Relaxed structures from a DFT study of a free-standing 0.8 nm thick (100) film of CuAl2 (I4/mcm); 8 atomic layers, both faces Al-terminated and cut 1.09 Å above the next Al layer, with 3.5 F atoms/nm² adsorbed in an ordered layer on the top face

They can include metastable forms, forms that only their symmetry keeps from distorting, and reference structures, such as a clean host or a free molecule. Many lattices were held, and may come from another functional.

A film (12 Al, 4 Cu and 1 F atoms), relaxed in PBEsol:
17
Lattice="4.7938 0 0 0 5.995 0 0 0 22.1" pbc="T T F"
Al 4.769 2.009 7.605
Al 2.417 3.998 7.605
Al 2.365 0.958 8.38
Al 0.027 5.051 8.378
Cu 1.195 3.005 9.62
Cu 3.592 3.005 9.625
Al 0.001 0.937 10.377
Al 2.389 5.071 10.377
Al 2.365 2.077 11.644
Al 0.023 3.933 11.644
Cu 3.591 0.007 12.314
Cu 1.194 0.007 12.485
Al 4.7 2.07 13.617
Al 2.481 3.941 13.613
Al 2.441 0.648 14.571
Al 4.741 5.361 14.57
F 1.188 3.008 14.787

A film (12 Al, 4 Cu and 1 F atoms), relaxed in PBEsol:
17
Lattice="4.7938 0 0 0 5.995 0 0 0 22.1" pbc="T T F"
Al 4.779 2.032 7.636
Al 2.401 3.993 7.633
Al 2.373 1.009 8.432
Al 0.004 5.087 8.392
Cu 1.184 3.054 9.656
Cu 3.588 3.056 9.665
Al 4.788 0.977 10.384
Al 2.351 5.122 10.41
Al 2.376 2.114 11.665
Al 4.788 3.946 11.685
Cu 3.586 0.052 12.356
Cu 1.155 0.108 12.459
Al 2.376 4.046 13.506
Al 4.661 2.101 13.839
Al 4.728 4.914 14.378
Al 2.443 0.763 14.497
F 1.085 1.708 15.293

A film (12 Al, 4 Cu and 1 F atoms), relaxed in PBEsol:
17
Lattice="4.7938 0 0 0 5.995 0 0 0 22.1" pbc="T T F"
Al 4.791 2.024 7.595
Al 2.394 3.855 7.598
Al 2.394 0.883 8.472
Al 4.791 4.975 8.52
Cu 1.198 2.928 9.648
Cu 3.59 2.928 9.648
Al 4.791 0.883 10.493
Al 2.394 4.99 10.503
Al 2.394 1.964 11.615
Al 4.791 3.944 11.602
Cu 1.189 5.961 12.584
Cu 3.599 5.961 12.584
Al 2.394 3.903 13.469
Al 4.791 2.079 13.561
Al 2.394 1.297 14.372
Al 4.791 4.761 14.478
F 4.791 5.238 16.087

A film (12 Al, 4 Cu and 1 F atoms), relaxed in r2SCAN:
17
Lattice="4.7938 0 0 0 5.995 0 0 0 22.1" pbc="T T F"
Al 4.791 1.982 7.626
Al 2.394 3.903 7.641
Al 2.394 0.876 8.483
Al 4.791 4.979 8.534
Cu 1.197 2.929 9.651
Cu 3.591 2.929 9.651
Al 4.791 0.879 10.507
Al 2.394 5.001 10.515
Al 2.394 1.94 11.594
Al 4.791 3.992 11.581
Cu 1.189 5.977 12.623
Cu 3.598 5.977 12.623
Al 2.394 3.908 13.396
Al 4.791 2.088 13.519
Al 2.394 1.381 14.363
Al 4.791 4.701 14.455
F 4.791 5.13 16.065

A film (12 Al, 4 Cu and 1 F atoms), relaxed in PBEsol:
17
Lattice="4.7938 0 0 0 5.995 0 0 0 22.1" pbc="T T F"
Al 4.779 2.076 7.546
Al 2.399 3.936 7.546
Al 2.388 0.963 8.406
Al 4.791 5.049 8.406
Cu 1.192 3.006 9.595
Cu 3.589 3.006 9.598
Al 4.777 0.944 10.412
Al 2.401 5.068 10.412
Al 2.395 2.042 11.584
Al 4.784 3.97 11.584
Cu 1.192 0.008 12.435
Cu 3.589 0.008 12.514
Al 4.714 2.131 13.574
Al 2.464 3.881 13.574
Al 2.274 1.052 14.456
Al 0.11 4.96 14.456
F 1.192 0.008 15.645

A film (12 Al, 4 Cu and 1 F atoms), relaxed in r2SCAN:
17
Lattice="4.7938 0 0 0 5.995 0 0 0 22.1" pbc="T T F"
Al 4.787 2.036 7.585
Al 2.392 3.976 7.585
Al 2.392 0.956 8.421
Al 4.786 5.056 8.421
Cu 1.192 3.006 9.602
Cu 3.589 3.006 9.605
Al 4.771 0.947 10.419
Al 2.407 5.065 10.419
Al 2.394 2.028 11.576
Al 4.785 3.984 11.576
Cu 1.192 0.008 12.426
Cu 3.589 0.008 12.544
Al 4.7 2.144 13.551
Al 2.478 3.868 13.551
Al 2.253 1.077 14.434
Al 0.131 4.935 14.434
F 1.192 0.008 15.597
